Relaxed structures from a DFT study of the hcp Ru(0001) / FeB-type TiSi(010) junction

They can include metastable forms and reference structures, such as a clean host or a free molecule. Learned potentials proposed many of the starting structures, and made any amorphous part.

The stack (75 Ru, 44 Si and 44 Ti atoms), relaxed in r2SCAN under constraints:
163
Lattice="8.1559 0 0 1.1309 11.7938 0 0 0 35" pbc="T T F"
Ru 2.685 1.572 6.5
Ru 5.403 1.572 6.5
Ru 8.122 1.572 6.5
Ru 1.28 3.931 6.5
Ru 3.998 3.931 6.5
Ru 6.717 3.931 6.5
Ru 2.593 6.29 6.5
Ru 5.312 6.29 6.5
Ru 8.031 6.29 6.5
Ru 1.188 8.648 6.5
Ru 3.907 8.648 6.5
Ru 6.626 8.648 6.5
Ru 2.502 11.007 6.5
Ru 5.221 11.007 6.5
Ru 7.939 11.007 6.5
Ru 0.003 0 8.624
Ru 2.722 0 8.624
Ru 5.441 0 8.624
Ru 1.317 2.359 8.624
Ru 4.036 2.359 8.624
Ru 6.754 2.359 8.624
Ru 2.631 4.718 8.624
Ru 5.349 4.718 8.624
Ru 8.068 4.718 8.624
Ru 1.226 7.077 8.624
Ru 3.944 7.077 8.624
Ru 6.663 7.077 8.624
Ru 2.539 9.435 8.624
Ru 5.258 9.435 8.624
Ru 7.977 9.435 8.624
Ru 2.678 1.57 10.744
Ru 5.39 1.576 10.732
Ru 8.123 1.568 10.747
Ru 1.29 3.92 10.742
Ru 3.989 3.931 10.737
Ru 6.717 3.933 10.738
Ru 2.589 6.29 10.744
Ru 5.315 6.296 10.741
Ru 8.034 6.298 10.748
Ru 1.199 8.649 10.75
Ru 3.901 8.649 10.744
Ru 6.624 8.642 10.736
Ru 2.499 11.009 10.747
Ru 5.21 10.996 10.746
Ru 7.951 11.005 10.741
Ru 6.771 2.329 12.843
Ru 5.3 4.737 12.821
Ru 8.103 4.727 12.821
Ru 7.963 9.406 12.84
Ru 6.567 11.773 12.812
Ru 0.013 0.029 12.87
Ru 2.712 0.002 12.878
Ru 1.29 2.324 12.891
Ru 3.987 2.392 12.861
Ru 2.654 4.729 12.863
Ru 1.244 7.083 12.871
Ru 3.946 7.078 12.882
Ru 6.66 7.075 12.877
Ru 2.547 9.45 12.889
Ru 5.267 9.402 12.862
Ru 6.695 3.964 14.793
Ru 5.309 1.538 14.857
Ru 1.326 3.939 14.948
Ru 5.274 10.937 14.948
Ru 7.922 10.989 14.876
Ru 2.719 1.557 15.028
Ru 5.373 6.242 14.991
Ru 2.62 6.252 15.036
Ru 8.006 6.271 14.972
Ru 1.194 8.697 14.985
Ru 3.915 8.697 15.031
Ru 6.625 8.625 15.083
Ru 2.518 10.99 15.056
Ru 3.995 3.932 15.217
Ru 8.005 1.599 15.418
Si 6.101 2.728 16.678
Si 1.16 7.142 16.814
Si 4.09 7.138 16.846
Si 1.586 2.472 16.889
Ti 8.008 4.296 16.917
Si 9.2 11.459 16.902
Si 4.053 11.658 16.888
Ti 5.538 0.06 17
Si 7.953 9.304 17.054
Si 5.073 4.862 17.207
Ti 2.473 9.411 17.285
Ti 6.792 6.714 17.389
Ti 2.484 5.062 17.455
Ti 5.401 9.315 17.498
Ti 3.932 2.334 17.659
Ti 7.65 1.71 18.215
Si 0.972 0.072 19.231
Si 8.64 5.271 19.193
Ti 6.394 3.845 19.284
Ti 4.672 6.68 19.314
Ti 1.347 7.736 19.337
Si 6.853 8.215 19.345
Ti 7.915 10.68 19.297
Si 5.557 1.255 19.371
Ti 1.64 2.779 19.408
Si 3.8 4.173 19.378
Si 3.683 9.135 19.415
Ti 4.618 11.548 19.387
Ti 7.493 1.338 21.145
Si 8.24 3.829 21.119
Ti 2.341 5.306 21.126
Ti 7.246 6.359 21.126
Si 2.042 0.961 21.177
Ti 4.167 2.387 21.191
Si 5.083 4.953 21.182
Si 3.207 7.701 21.178
Si 8.18 8.894 21.168
Ti 5.474 9.235 21.219
Ti 2.215 10.234 21.2
Si 6.369 11.63 21.213
Si 0.695 0.215 23.001
Si 5.651 1.346 23.001
Ti 1.591 2.758 22.963
Ti 6.464 3.775 22.98
Si 3.75 4.162 22.995
Si 0.555 5.273 22.974
Ti 4.702 6.692 23.002
Ti 1.403 7.695 22.985
Si 6.869 8.074 23.003
Si 3.664 9.194 23.013
Ti 7.822 10.619 23.013
Ti 4.525 11.614 23.012
Si 2.004 0.995 24.824
Ti 7.445 1.378 24.824
Ti 4.16 2.388 24.824
Si 8.288 3.796 24.824
Si 5.099 4.926 24.824
Ti 2.384 5.309 24.824
Ti 7.256 6.319 24.824
Si 3.228 7.727 24.824
Si 8.195 8.857 24.824
Ti 5.48 9.24 24.824
Ti 2.195 10.25 24.824
Si 6.324 11.658 24.824
Si 0.668 0.215 26.65
Si 5.634 1.346 26.65
Ti 1.607 2.754 26.65
Ti 6.478 3.764 26.65
Si 3.763 4.147 26.65
Si 0.574 5.277 26.65
Ti 4.702 6.685 26.65
Ti 1.418 7.695 26.65
Si 6.859 8.078 26.65
Si 3.67 9.208 26.65
Ti 7.798 10.616 26.65
Ti 4.513 11.626 26.65
Si 2.004 0.995 28.475
Ti 7.445 1.378 28.475
Ti 4.16 2.388 28.475
Si 8.288 3.796 28.475
Si 5.099 4.926 28.475
Ti 2.384 5.309 28.475
Ti 7.256 6.319 28.475
Si 3.228 7.727 28.475
Si 8.195 8.857 28.475
Ti 5.48 9.24 28.475
Ti 2.195 10.25 28.475
Si 6.324 11.658 28.475

One of the parted halves (75 Ru atoms), relaxed in r2SCAN with the first 30 atoms held:
75
Lattice="8.1559 0 0 1.1309 11.7938 0 0 0 35" pbc="T T F"
Ru 2.685 1.572 6.5
Ru 5.403 1.572 6.5
Ru 8.122 1.572 6.5
Ru 1.28 3.931 6.5
Ru 3.998 3.931 6.5
Ru 6.717 3.931 6.5
Ru 2.593 6.29 6.5
Ru 5.312 6.29 6.5
Ru 8.031 6.29 6.5
Ru 1.188 8.648 6.5
Ru 3.907 8.648 6.5
Ru 6.626 8.648 6.5
Ru 2.502 11.007 6.5
Ru 5.221 11.007 6.5
Ru 7.939 11.007 6.5
Ru 0.003 0 8.624
Ru 2.722 0 8.624
Ru 5.441 0 8.624
Ru 1.317 2.359 8.624
Ru 4.036 2.359 8.624
Ru 6.754 2.359 8.624
Ru 2.631 4.718 8.624
Ru 5.349 4.718 8.624
Ru 8.068 4.718 8.624
Ru 1.226 7.077 8.624
Ru 3.944 7.077 8.624
Ru 6.663 7.077 8.624
Ru 2.539 9.435 8.624
Ru 5.258 9.435 8.624
Ru 7.977 9.435 8.624
Ru 2.684 1.571 10.748
Ru 5.403 1.571 10.748
Ru 8.121 1.571 10.748
Ru 1.279 3.93 10.748
Ru 3.998 3.93 10.748
Ru 6.716 3.93 10.748
Ru 2.593 6.288 10.748
Ru 5.311 6.288 10.748
Ru 8.03 6.288 10.748
Ru 1.188 8.647 10.748
Ru 3.906 8.647 10.748
Ru 6.625 8.647 10.748
Ru 2.501 11.006 10.748
Ru 5.22 11.006 10.748
Ru 7.939 11.006 10.748
Ru 0.002 0 12.889
Ru 2.72 0 12.889
Ru 5.439 0 12.889
Ru 1.316 2.359 12.889
Ru 4.034 2.359 12.889
Ru 6.752 2.359 12.889
Ru 2.629 4.718 12.889
Ru 5.348 4.718 12.889
Ru 8.066 4.717 12.889
Ru 1.224 7.076 12.889
Ru 3.943 7.076 12.889
Ru 6.661 7.076 12.889
Ru 2.538 9.435 12.889
Ru 5.257 9.435 12.889
Ru 7.975 9.435 12.889
Ru 2.679 1.571 14.93
Ru 5.399 1.57 14.929
Ru 8.116 1.57 14.929
Ru 1.274 3.93 14.929
Ru 3.993 3.929 14.93
Ru 6.712 3.93 14.929
Ru 2.588 6.288 14.929
Ru 5.307 6.288 14.929
Ru 8.025 6.288 14.929
Ru 1.183 8.647 14.929
Ru 3.902 8.646 14.929
Ru 6.62 8.646 14.929
Ru 2.497 11.006 14.929
Ru 5.215 11.006 14.929
Ru 7.934 11.006 14.929

One of the parted halves (42 Si and 42 Ti atoms), relaxed in r2SCAN with the first 36 atoms held:
84
Lattice="8.1559 0 0 1.1309 11.7938 0 0 0 35" pbc="T T F"
Ti 5.449 0.004 24.585
Si 1.421 1.412 24.585
Si 6.388 2.542 24.585
Ti 3.673 2.925 24.585
Ti 0.389 3.935 24.585
Si 4.517 5.343 24.585
Si 1.328 6.473 24.585
Ti 6.769 6.856 24.585
Ti 3.484 7.866 24.585
Si 7.612 9.274 24.585
Si 4.423 10.404 24.585
Ti 1.708 10.788 24.585
Ti 2.895 0.369 26.41
Ti 7.767 1.38 26.41
Si 5.052 1.763 26.41
Si 1.863 2.893 26.41
Ti 5.991 4.301 26.41
Ti 2.707 5.311 26.41
Si 8.148 5.694 26.41
Si 4.958 6.824 26.41
Ti 0.931 8.232 26.41
Ti 5.802 9.242 26.41
Si 3.087 9.625 26.41
Si 8.054 10.755 26.41
Ti 5.449 0.004 28.236
Si 1.421 1.412 28.236
Si 6.388 2.542 28.236
Ti 3.673 2.925 28.236
Ti 0.389 3.935 28.236
Si 4.517 5.343 28.236
Si 1.328 6.473 28.236
Ti 6.769 6.856 28.236
Ti 3.484 7.866 28.236
Si 7.612 9.274 28.236
Si 4.423 10.404 28.236
Ti 1.708 10.788 28.236
Si 1.502 1.568 17.193
Si 6.251 2.429 17.189
Si 4.598 5.499 17.194
Si 1.191 6.361 17.191
Si 7.692 9.432 17.193
Si 4.286 10.293 17.19
Ti 8.475 3.898 17.449
Ti 3.691 2.998 17.454
Ti 6.788 6.93 17.454
Ti 3.415 7.829 17.45
Ti 1.726 10.862 17.453
Ti 6.509 11.761 17.451
Ti 2.905 0.392 19.067
Ti 7.747 1.369 19.066
Si 5.064 1.78 19.138
Si 1.849 2.881 19.137
Ti 6 4.323 19.067
Ti 2.687 5.3 19.066
Si 8.159 5.71 19.138
Si 4.945 6.813 19.138
Ti 0.94 8.254 19.067
Ti 5.782 9.232 19.065
Si 3.098 9.642 19.138
Si 8.041 10.743 19.138
Ti 5.454 0.008 20.944
Si 1.414 1.405 20.935
Si 6.393 2.551 20.936
Ti 3.669 2.919 20.945
Ti 0.393 3.939 20.945
Si 4.51 5.336 20.935
Si 1.333 6.482 20.936
Ti 6.766 6.85 20.945
Ti 3.489 7.87 20.944
Si 7.605 9.267 20.935
Si 4.429 10.413 20.936
Ti 1.705 10.782 20.945
Ti 2.905 0.378 22.756
Ti 7.761 1.369 22.756
Si 5.061 1.769 22.764
Si 1.858 2.883 22.763
Ti 6.001 4.31 22.756
Ti 2.701 5.3 22.756
Si 8.157 5.7 22.764
Si 4.954 6.815 22.763
Ti 0.94 8.241 22.756
Ti 5.797 9.231 22.756
Si 3.096 9.632 22.764
Si 8.049 10.746 22.763
